Relaxed structures from a DFT study of these cases:
- a regular Si-Si bond with added H near the interface of SiO2 on Si(001)
- a regular Si-Si bond near the interface of SiO2 on Si(001)

They can include metastable forms and reference structures, such as a clean host or a free molecule. Learned potentials proposed many of the starting structures, and made any amorphous part.

A periodic cell (H7O86Si166, charge -1), relaxed in r2SCAN:
259
Lattice="12.1738 0 0 0 12.1738 0 -0.3008 0.1299 29.8115" pbc="T T T"
O 6.06 6.138 0.147
Si 9.354 11.3 0.133
O 3.71 1.328 0.268
Si 2.484 8.964 0.398
O 10.385 10.081 0.405
Si 2.157 0.932 0.608
Si 5.18 1.934 0.602
Si 1.04 4.332 0.605
Si 4.555 5.594 0.595
Si 11.775 7.668 0.635
Si 7.531 6.663 0.738
Si 7.123 10.608 0.656
Si 9.198 3.198 0.786
O 9.998 0.261 1.081
Si 2.306 10.985 1.692
Si 3.53 7.344 1.8
Si 6.113 0.155 1.885
Si 10.904 9.447 1.86
Si 1.201 2.529 2.014
Si 4.829 3.758 2.019
Si 0.044 5.867 1.975
Si 7.229 8.638 1.963
Si 8.394 4.96 2.071
Si 9.738 1.45 2.184
Si 4.186 11.601 3.132
Si 5.331 8.033 3.227
Si 0.501 10.43 3.151
Si 10.308 5.539 3.318
Si 1.785 6.718 3.283
Si 9.075 9.136 3.327
Si 7.84 0.75 3.385
Si 11.621 1.877 3.43
Si 3.003 3.125 3.363
Si 6.617 4.306 3.418
Si 3.606 1.231 4.606
Si 5.991 6.208 4.643
Si 1.148 8.601 4.566
Si 4.77 9.839 4.611
Si 8.466 11.017 4.644
Si 10.901 3.723 4.702
Si 2.402 4.952 4.704
Si 9.688 7.341 4.705
Si -0.041 12.164 4.681
Si 7.225 2.507 4.782
Si 1.79 0.636 6.005
Si 5.381 1.845 6.048
Si 0.558 4.342 6.038
Si 4.213 5.564 6.05
Si 7.833 6.762 6.028
Si 11.533 7.988 6.006
Si 2.954 9.209 5.98
Si 6.62 10.403 5.99
Si 10.286 11.599 6.029
Si 9.086 3.107 6.072
Si 6.022 0.035 7.395
Si 9.691 1.261 7.392
Si 1.164 2.485 7.359
Si 4.802 3.704 7.383
Si 8.447 4.936 7.403
Si -0.049 6.164 7.387
Si 3.583 7.393 7.38
Si 7.23 8.585 7.385
Si 10.888 9.782 7.397
Si 2.372 11.007 7.386
Si 7.855 0.659 8.741
Si 11.516 1.887 8.738
Si 2.978 3.103 8.735
Si 10.291 5.547 8.741
Si 1.771 6.759 8.748
Si 0.54 10.416 8.748
Si 6.623 4.303 8.757
Si 5.414 7.971 8.757
Si 9.06 9.171 8.762
Si 4.191 11.604 8.752
Si -0.059 0.078 10.111
Si 3.582 1.275 10.096
Si 7.253 2.485 10.112
Si 10.915 3.718 10.104
Si 2.391 4.926 10.106
Si 6.007 6.124 10.129
Si 9.655 7.33 10.128
Si 1.136 8.577 10.094
Si 4.803 9.791 10.115
Si 8.458 11.018 10.105
Si 5.412 1.873 11.449
Si 2.965 9.161 11.442
Si 1.763 0.683 11.48
Si 9.081 3.126 11.467
Si 0.586 4.301 11.47
Si 4.188 5.521 11.517
Si 7.835 6.703 11.507
Si 11.493 7.949 11.458
Si 6.627 10.421 11.463
Si 10.28 11.648 11.459
Si 6.012 0.074 12.832
Si 9.695 1.32 12.825
Si -0.018 6.123 12.812
Si 7.204 8.572 12.789
Si 10.85 9.788 12.771
Si 2.35 10.983 12.771
Si 1.202 2.506 12.892
Si 4.824 3.663 12.852
Si 8.463 4.886 12.921
Si 3.546 7.37 12.855
Si 9.007 9.218 14.123
Si 0.518 10.343 14.093
Si 4.156 11.575 14.138
Si 7.845 0.768 14.168
Si 11.512 1.924 14.215
Si 10.375 5.528 14.193
Si 5.389 7.999 14.168
Si 3.066 3.033 14.29
Si 6.596 4.245 14.285
Si 1.751 6.717 14.255
Si 9.738 7.42 15.439
Si 8.385 11.084 15.444
Si -0.086 12.172 15.42
Si 5.993 6.184 15.494
Si 3.602 1.122 15.637
Si 2.517 4.91 15.609
Si 1.067 8.566 15.568
Si 4.791 9.802 15.557
Si 10.94 3.728 15.65
Si 7.165 2.41 15.761
Si 7.961 6.609 16.654
Si 10.296 11.458 16.727
Si 1.783 0.126 16.814
Si 2.847 9.378 16.826
Si 6.46 10.941 16.789
Si 8.905 3.572 16.902
Si 0.701 4.337 16.943
Si 11.265 8.481 16.895
Si 5.551 1.058 17.01
Si 4.32 5.596 17.021
O 8.309 5.084 17.144
O 10.751 9.978 17.268
O 2.338 10.846 17.334
O 0.414 5.794 17.616
H 4.809 4.375 17.733
H 10.054 0.172 17.895
O 7.867 7.643 17.913
O 1.257 0.782 18.212
O 1.068 3.37 18.213
O 3.088 8.453 18.175
O 6.909 10.177 18.19
O 9.242 3.124 18.446
O 11.358 7.861 18.405
Si 4.16 7.324 18.658
Si 7.051 8.69 18.824
Si 11.721 6.362 18.854
O 10.38 5.487 19.002
O 5.558 8.09 18.973
Si 1.594 2.103 19.064
Si 4.617 1.331 19.214
O 3.206 2.175 19.257
Si 9.683 4.167 19.616
O 4.344 12.003 19.815
O 3.728 6.736 20.132
O 5.631 2.123 20.201
O 0.428 6.347 20.188
O 7.861 8.81 20.214
O 0.801 1.995 20.473
O 10.783 3.436 20.51
O 8.42 4.652 20.47
H 2.148 10.98 20.57
O 6.073 5.697 20.804
O 10.603 0.882 21.126
O 8.005 1.439 21.067
H 2.389 7.97 21.137
O 8.769 11.124 21.134
Si 3.472 11.361 21.053
Si 11.545 2.209 21.201
Si 4.711 6.354 21.386
Si 6.561 2.003 21.519
Si 8.137 9.693 21.543
Si 9.131 0.432 21.647
Si 7.271 4.911 21.552
Si 0.519 6.933 21.688
O 4.202 10.065 21.691
O 1.708 8.018 21.816
O 6.747 3.49 22.129
O 11.292 7.638 22.062
O 3.348 0.31 22.213
O 5.097 7.689 22.198
O 3.972 5.245 22.291
O 6.722 9.848 22.292
O 5.87 1.04 22.634
O 9.169 9.005 22.558
Si 5.255 9.248 22.596
O 11.761 2.642 22.744
O 0.727 5.656 22.653
O 7.752 5.82 22.805
O 3.911 2.665 23.073
Si 4.338 1.119 23.197
O 9.93 4.538 23.239
O 9.044 0.533 23.259
Si 10.374 8.206 23.252
Si 3.855 4.2 23.524
Si 10.981 3.492 23.884
Si 8.924 5.62 23.909
O 9.727 7.002 24.134
O 2.415 4.409 24.203
Si 1.065 5.269 24.18
O 11.284 9.12 24.237
O 5.038 9.406 24.2
O 11.292 0.211 24.486
Si 9.842 0.908 24.607
O 5.034 4.471 24.605
O 4.234 0.49 24.69
O 10.092 2.494 24.785
O -0.114 4.313 24.761
O 1.179 6.621 25.037
O 1.702 11.983 24.975
O 4.881 7.009 25.082
O 8.348 5.074 25.309
Si 5.481 8.46 25.452
O 7.106 8.431 25.625
Si 0.228 12.146 25.627
Si 4.915 5.564 25.802
Si 3.094 12.26 25.776
O 9.02 0.408 25.878
Si 11.202 9.352 25.852
O 9.613 9.401 26.128
O -0.225 10.728 26.312
Si 1.152 7.342 26.486
O 2.291 8.494 26.487
O 0.32 1.308 26.575
O 3.551 5.235 26.562
O 11.897 8.105 26.629
Si 8.097 9.228 26.646
O 3.372 10.954 26.674
O 2.902 1.326 26.802
Si 7.717 5.04 26.799
O 6.203 5.603 26.768
O 7.449 10.701 26.805
O 4.847 8.906 26.876
Si 3.358 9.444 27.244
Si 8.182 12.097 27.153
O 7.541 3.526 27.33
Si 1.551 1.909 27.503
O 7.053 0.994 27.558
O 1.802 3.525 27.609
O 1.406 6.198 27.615
Si 2.516 4.997 27.792
O 8.68 5.908 27.767
O 8.191 8.48 28.068
Si 6.976 2.405 28.344
O 9.203 11.874 28.387
Si 8.776 7.158 28.831
O 3.042 9.393 28.83
O 1.189 1.226 28.928
O 5.473 2.545 28.938
O 3.511 5.24 29.039
H 6.069 10.501 29.206
O 10.325 7.401 29.302
H 11.805 4.088 29.482
O 7.9 2.402 29.658
H 9.951 3.853 29.706
O 0.689 8.486 29.793

A periodic cell (H7O86Si166, charge -1), relaxed in r2SCAN:
259
Lattice="12.1738 0 0 0 12.1738 0 -0.3008 0.1299 29.8115" pbc="T T T"
O 5.763 5.931 0.053
Si 9.37 11.265 0.117
O 3.81 1.368 0.202
Si 7.281 6.568 0.432
Si 2.52 8.954 0.427
O 10.458 10.113 0.42
Si 2.258 0.913 0.536
Si 11.794 7.657 0.514
Si 7.133 10.54 0.62
Si 5.287 1.902 0.702
Si 11.896 3.898 0.737
Si 4.319 5.47 0.673
H 9.147 7.551 0.724
Si 9.541 3.285 0.911
O 9.892 0.286 1.065
Si 2.323 10.977 1.694
Si 7.221 8.493 1.822
Si 10.897 9.374 1.837
Si 6.122 0.056 1.918
Si 1.102 2.419 1.949
Si 8.377 5.041 1.929
Si 3.5 7.321 1.859
Si 12.085 5.881 1.952
Si 4.783 3.692 2.097
Si 9.653 1.398 2.243
Si 0.481 10.387 3.134
Si 4.176 11.555 3.148
Si 5.352 8 3.203
Si 2.894 3.105 3.34
Si 10.207 5.555 3.328
Si 1.73 6.638 3.266
Si 9.011 9.077 3.26
Si 7.794 0.681 3.442
Si 6.653 4.298 3.355
Si 11.576 1.779 3.463
Si 1.105 8.547 4.543
Si 3.535 1.198 4.579
Si 5.988 6.172 4.617
Si 4.755 9.781 4.608
Si 8.442 10.936 4.646
Si 10.864 3.698 4.67
Si 2.348 4.91 4.719
Si 9.638 7.346 4.715
Si 12.115 12.086 4.708
Si 7.193 2.498 4.76
Si 1.763 0.586 6.018
Si 5.33 1.838 6.012
Si 0.504 4.304 6.041
Si 4.198 5.524 6.021
Si 7.796 6.734 6.034
Si 11.497 7.965 6.004
Si 2.926 9.147 5.957
Si 6.592 10.36 5.994
Si 10.248 11.548 6.034
Si 9.055 3.075 6.058
Si 9.659 1.228 7.38
Si 1.129 2.447 7.358
Si 4.766 3.676 7.374
Si 8.421 4.904 7.398
Si 12.086 6.136 7.383
Si 3.559 7.346 7.366
Si 7.196 8.551 7.396
Si 10.864 9.749 7.411
Si 2.351 10.949 7.379
Si 5.982 12.19 7.363
Si 7.816 0.634 8.723
Si 11.481 1.853 8.735
Si 2.944 3.073 8.73
Si 6.593 4.271 8.748
Si 10.258 5.519 8.743
Si 1.743 6.723 8.739
Si 4.167 11.57 8.738
Si 5.38 7.934 8.758
Si 9.029 9.139 8.767
Si 0.518 10.382 8.752
Si -0.085 0.047 10.109
Si 3.553 1.243 10.085
Si 7.224 2.456 10.106
Si 10.886 3.689 10.102
Si 2.361 4.895 10.105
Si 5.977 6.09 10.127
Si 9.626 7.301 10.133
Si 1.114 8.541 10.092
Si 4.778 9.762 10.11
Si 8.425 10.994 10.096
Si 5.383 1.843 11.442
Si 2.94 9.135 11.44
Si 1.736 0.658 11.477
Si 9.052 3.099 11.464
Si 0.557 4.274 11.47
Si 4.159 5.49 11.516
Si 7.804 6.675 11.508
Si 11.469 7.92 11.459
Si 6.601 10.393 11.461
Si 10.25 11.621 11.454
Si 9.672 1.294 12.821
Si -0.043 6.096 12.815
Si 7.178 8.545 12.791
Si 10.825 9.763 12.77
Si 2.324 10.959 12.768
Si 5.985 12.222 12.829
Si 1.177 2.481 12.892
Si 4.799 3.635 12.85
Si 8.435 4.861 12.921
Si 3.523 7.345 12.852
Si 8.983 9.193 14.122
Si 0.494 10.322 14.094
Si 4.13 11.55 14.137
Si 7.82 0.747 14.163
Si 11.487 1.899 14.217
Si 10.346 5.506 14.194
Si 5.362 7.976 14.171
Si 3.043 3.008 14.29
Si 6.569 4.224 14.287
Si 1.73 6.694 14.254
Si 9.715 7.399 15.445
Si 8.361 11.064 15.437
Si -0.105 12.15 15.427
Si 5.967 6.165 15.502
Si 3.582 1.098 15.639
Si 10.915 3.707 15.649
Si 2.502 4.89 15.608
Si 1.048 8.545 15.567
Si 4.763 9.779 15.559
Si 7.145 2.391 15.758
Si 7.935 6.595 16.662
Si 10.27 11.437 16.724
Si 1.768 0.1 16.823
Si 2.825 9.348 16.84
Si 6.433 10.927 16.779
Si 8.881 3.556 16.908
Si 0.681 4.319 16.931
Si 11.248 8.463 16.895
Si 5.533 1.045 17.009
Si 4.3 5.572 17.036
O 8.281 5.067 17.145
O 10.722 9.957 17.266
O 2.315 10.817 17.344
O 0.397 5.779 17.599
H 4.792 4.345 17.733
H 10.023 0.151 17.892
O 7.838 7.627 17.924
O 1.257 0.765 18.221
O 1.049 3.353 18.2
O 3.063 8.416 18.186
O 6.88 10.165 18.179
O 11.36 7.851 18.408
O 9.219 3.119 18.454
Si 4.142 7.297 18.685
Si 11.716 6.347 18.845
Si 7.024 8.685 18.826
O 10.365 5.485 18.985
O 5.532 8.085 18.983
Si 1.589 2.097 19.059
Si 4.616 1.345 19.219
O 3.201 2.184 19.246
Si 9.673 4.17 19.613
O 4.349 12.023 19.836
O 5.626 2.154 20.2
O 0.431 6.311 20.173
O 3.731 6.72 20.174
O 7.834 8.839 20.21
O 0.8 1.999 20.469
O 10.784 3.446 20.499
O 8.42 4.667 20.476
H 2.166 11.004 20.634
O 6.091 5.749 20.828
O 10.602 0.904 21.139
O 8.009 1.492 21.065
H 2.435 7.941 21.1
O 8.736 11.17 21.129
Si 3.487 11.417 21.099
Si 11.549 2.227 21.2
Si 4.729 6.381 21.435
Si 6.563 2.046 21.516
Si 8.146 9.719 21.534
Si 7.284 4.946 21.567
Si 9.121 0.47 21.65
Si 0.563 6.924 21.661
O 1.722 8.045 21.739
O 4.241 10.157 21.777
O 6.737 3.53 22.136
O 11.34 7.611 22.067
O 3.352 0.418 22.209
O 5.079 7.739 22.222
O 6.761 9.842 22.343
O 4.052 5.274 22.393
O 9.236 9.033 22.48
O 5.88 1.081 22.635
O 0.844 5.655 22.625
Si 5.279 9.286 22.649
O 11.783 2.686 22.731
O 7.773 5.851 22.816
Si 4.361 1.161 23.228
O 3.954 2.718 23.219
O 9.962 4.594 23.241
Si 10.414 8.238 23.22
O 9.034 0.579 23.262
Si 3.92 4.26 23.653
Si 11.012 3.541 23.875
Si 8.954 5.675 23.917
O 9.746 7.065 24.117
Si 1.112 5.325 24.179
O 11.307 9.174 24.196
O 2.484 4.511 24.337
O 5.067 9.425 24.253
O 11.316 0.246 24.423
Si 9.87 0.949 24.59
O 4.271 0.447 24.683
O -0.071 4.362 24.74
O 10.13 2.534 24.773
O 5.067 4.528 24.767
O 1.72 11.998 24.934
O 1.187 6.713 24.985
O 4.823 7.06 25.2
O 8.397 5.159 25.327
Si 5.494 8.498 25.523
Si 0.239 12.16 25.572
O 7.113 8.464 25.711
Si 11.196 9.392 25.812
Si 3.102 12.267 25.754
O 9.095 0.441 25.884
Si 4.973 5.636 25.954
O 9.609 9.447 26.073
O -0.223 10.763 26.273
O 0.319 1.31 26.537
Si 1.143 7.387 26.457
O 2.309 8.505 26.544
O 11.901 8.156 26.586
O 2.915 1.381 26.726
Si 8.13 9.279 26.7
O 3.321 10.993 26.714
Si 7.806 5.171 26.84
O 6.31 5.796 26.825
O 7.484 10.769 26.821
O 3.709 5.256 26.874
O 4.864 8.994 26.93
Si 8.278 12.132 27.175
O 7.506 3.642 27.272
Si 3.361 9.482 27.286
Si 1.553 1.913 27.44
O 1.719 3.532 27.549
O 1.353 6.184 27.533
O 7.253 1.093 27.672
Si 2.426 4.984 27.817
O 8.811 5.991 27.791
O 8.308 8.596 28.138
Si 7.288 2.533 28.414
O 9.31 11.82 28.377
O 1.268 1.206 28.872
Si 8.856 7.247 28.933
O 3.084 9.42 28.877
H -0.172 4.234 29.136
O 10.54 7.386 29.053
O 5.888 2.598 29.249
H 6.056 10.53 29.169
O 2.947 5.08 29.345
O 8.561 2.708 29.387
O 0.758 8.453 29.784

A periodic cell (H7O86Si166, charge -1), relaxed in r2SCAN:
259
Lattice="12.1738 0 0 0 12.1738 0 -0.3008 0.1299 29.8115" pbc="T T T"
O 5.812 6.033 0.019
H 8.657 6.783 0.102
Si 9.383 11.293 0.111
O 3.819 1.413 0.195
Si 2.568 8.991 0.439
O 10.381 10.059 0.417
Si 2.274 0.943 0.54
Si 11.865 7.706 0.549
Si 7.132 10.664 0.602
Si 5.287 1.95 0.718
Si 11.917 3.913 0.73
Si 4.342 5.517 0.656
Si 9.575 3.268 0.897
O 9.969 0.266 1.08
Si 6.743 6.467 1.364
Si 2.358 11.011 1.699
Si 6.115 0.117 1.944
Si 3.511 7.343 1.861
Si 7.185 8.691 1.883
Si 10.918 9.412 1.853
Si 1.117 2.441 1.959
Si 8.379 4.919 2.034
Si 12.097 5.893 1.951
Si 4.8 3.747 2.101
Si 9.683 1.394 2.242
Si 0.509 10.418 3.134
Si 5.376 7.934 3.205
Si 4.194 11.559 3.175
Si 2.914 3.126 3.343
Si 10.223 5.556 3.349
Si 1.741 6.66 3.27
Si 9.043 9.089 3.28
Si 6.635 4.258 3.442
Si 7.818 0.685 3.45
Si 11.59 1.8 3.474
Si 1.109 8.563 4.548
Si 3.549 1.205 4.585
Si 4.751 9.761 4.625
Si 10.873 3.704 4.693
Si 2.362 4.926 4.73
Si 5.993 6.159 4.667
Si 9.629 7.341 4.737
Si 8.446 10.939 4.657
Si 12.121 12.102 4.718
Si 7.194 2.453 4.822
Si 1.774 0.593 6.026
Si 11.499 7.973 6.008
Si 2.922 9.162 5.978
Si 6.585 10.356 6.002
Si 10.254 11.553 6.044
Si 5.327 1.812 6.05
Si 9.065 3.072 6.083
Si 0.518 4.312 6.054
Si 4.201 5.523 6.063
Si 7.794 6.727 6.071
Si 9.67 1.228 7.397
Si 1.137 2.449 7.368
Si 4.766 3.664 7.392
Si 8.432 4.901 7.418
Si 12.092 6.143 7.389
Si 3.553 7.355 7.381
Si 7.2 8.558 7.407
Si 10.867 9.754 7.42
Si 2.347 10.953 7.393
Si 5.986 12.171 7.386
Si 7.82 0.636 8.734
Si 11.492 1.852 8.749
Si 2.95 3.064 8.747
Si 6.596 4.269 8.757
Si 10.27 5.518 8.754
Si 1.743 6.728 8.75
Si 5.381 7.936 8.763
Si 9.032 9.145 8.774
Si 0.518 10.388 8.765
Si 4.167 11.559 8.754
Si -0.082 0.048 10.126
Si 3.558 1.234 10.099
Si 7.231 2.456 10.116
Si 10.896 3.69 10.111
Si 2.364 4.894 10.111
Si 5.981 6.091 10.131
Si 9.632 7.304 10.138
Si 1.114 8.545 10.102
Si 4.778 9.756 10.125
Si 8.431 10.996 10.106
Si 5.389 1.84 11.449
Si 1.742 0.652 11.489
Si 9.059 3.101 11.47
Si 0.564 4.272 11.479
Si 4.164 5.49 11.52
Si 7.808 6.677 11.51
Si 11.471 7.923 11.466
Si 2.941 9.131 11.451
Si 6.605 10.392 11.467
Si 10.252 11.623 11.465
Si 9.677 1.296 12.827
Si -0.037 6.098 12.818
Si 7.183 8.545 12.795
Si 10.828 9.764 12.778
Si 2.328 10.955 12.778
Si 5.992 12.22 12.834
Si 1.185 2.478 12.898
Si 4.805 3.634 12.85
Si 8.443 4.864 12.922
Si 3.527 7.341 12.86
Si 8.986 9.192 14.13
Si 0.496 10.321 14.102
Si 4.137 11.547 14.14
Si 7.826 0.745 14.166
Si 11.494 1.897 14.219
Si 10.352 5.51 14.195
Si 5.369 7.974 14.175
Si 3.052 3.006 14.29
Si 6.575 4.224 14.284
Si 1.734 6.693 14.259
Si 8.368 11.064 15.443
Si -0.101 12.151 15.432
Si 5.976 6.161 15.502
Si 9.72 7.399 15.45
Si 3.59 1.098 15.637
Si 10.923 3.708 15.642
Si 2.51 4.886 15.605
Si 1.05 8.543 15.572
Si 4.769 9.778 15.562
Si 7.152 2.391 15.754
Si 7.943 6.586 16.665
Si 10.276 11.437 16.732
Si 1.776 0.102 16.82
Si 2.827 9.351 16.838
Si 6.439 10.927 16.782
Si 8.893 3.551 16.896
Si 0.687 4.32 16.924
Si 11.251 8.464 16.899
Si 5.542 1.048 17.003
Si 4.305 5.571 17.032
O 8.293 5.061 17.154
O 10.728 9.957 17.277
O 2.32 10.82 17.347
O 0.407 5.785 17.584
H 4.795 4.35 17.742
H 10.029 0.15 17.902
O 7.84 7.618 17.928
O 1.27 0.771 18.219
O 1.048 3.362 18.203
O 3.064 8.422 18.186
O 6.886 10.162 18.182
O 9.246 3.099 18.436
O 11.36 7.847 18.411
Si 4.142 7.299 18.673
Si 11.729 6.343 18.834
Si 7.026 8.68 18.823
O 10.389 5.468 18.983
O 5.533 8.082 18.985
Si 1.599 2.105 19.052
Si 4.623 1.355 19.203
O 3.211 2.199 19.243
Si 9.686 4.152 19.596
O 4.348 12.033 19.816
O 5.636 2.151 20.194
O 0.452 6.308 20.159
O 3.723 6.718 20.16
O 7.837 8.831 20.209
O 8.416 4.651 20.433
O 0.812 1.997 20.465
O 10.779 3.43 20.506
H 2.152 11.03 20.61
O 6.084 5.734 20.799
O 10.617 0.889 21.145
O 8.023 1.484 21.057
H 2.42 7.983 21.092
O 8.747 11.16 21.137
Si 3.484 11.415 21.069
Si 11.562 2.216 21.195
Si 4.726 6.371 21.409
Si 6.576 2.041 21.505
Si 7.287 4.938 21.526
Si 8.14 9.713 21.53
Si 9.132 0.463 21.648
Si 0.564 6.929 21.642
O 1.707 8.065 21.734
O 4.227 10.126 21.708
O 11.324 7.598 22.033
O 6.753 3.527 22.122
O 3.374 0.39 22.209
O 5.088 7.724 22.203
O 6.747 9.848 22.327
O 4.047 5.264 22.366
O 9.217 9.021 22.493
O 5.898 1.079 22.629
O 0.85 5.67 22.617
Si 5.262 9.28 22.604
O 11.809 2.675 22.727
O 7.796 5.856 22.759
Si 4.377 1.152 23.217
O 3.959 2.706 23.198
O 9.988 4.583 23.191
Si 10.413 8.223 23.197
O 9.04 0.581 23.261
Si 3.921 4.249 23.624
Si 11.03 3.54 23.854
Si 8.971 5.656 23.858
O 9.757 7.044 24.105
Si 1.124 5.329 24.166
O 11.327 9.155 24.16
O 5.016 9.437 24.204
O 2.487 4.498 24.314
O 11.322 0.252 24.425
Si 9.877 0.958 24.585
O 4.29 0.453 24.681
O -0.069 4.377 24.726
O 5.073 4.529 24.731
O 10.14 2.544 24.76
O 1.736 12.012 24.923
O 1.222 6.712 24.978
O 8.396 5.098 25.248
O 4.833 7.067 25.165
Si 5.477 8.52 25.467
O 7.105 8.513 25.603
Si 0.256 12.168 25.562
Si 3.117 12.278 25.747
Si 11.221 9.392 25.771
O 9.094 0.455 25.88
Si 4.983 5.642 25.912
O 9.629 9.456 26.025
O -0.198 10.755 26.244
Si 1.162 7.391 26.447
O 0.335 1.31 26.536
O 2.315 8.52 26.55
O -0.269 8.148 26.558
Si 8.135 9.278 26.607
O 2.93 1.391 26.719
Si 7.801 5.097 26.749
O 3.329 11.004 26.709
O 3.721 5.272 26.834
O 6.34 5.787 26.765
O 7.519 10.758 26.838
O 4.875 9.007 26.889
O 7.49 3.591 27.221
Si 8.309 12.13 27.184
Si 3.38 9.494 27.282
Si 1.57 1.921 27.438
O 1.738 3.543 27.534
O 1.368 6.191 27.527
O 7.266 1.064 27.705
O 8.858 5.888 27.692
Si 2.451 4.993 27.796
O 8.303 8.459 27.987
Si 7.292 2.522 28.413
O 9.364 11.827 28.368
Si 9.052 7.187 28.669
O 1.282 1.224 28.871
O 3.128 9.431 28.875
H -0.143 4.252 29.13
O 10.605 7.482 29.055
H 6.051 10.575 29.167
O 5.902 2.614 29.253
O 3.006 5.096 29.306
O 8.581 2.738 29.356
O 0.8 8.499 29.779
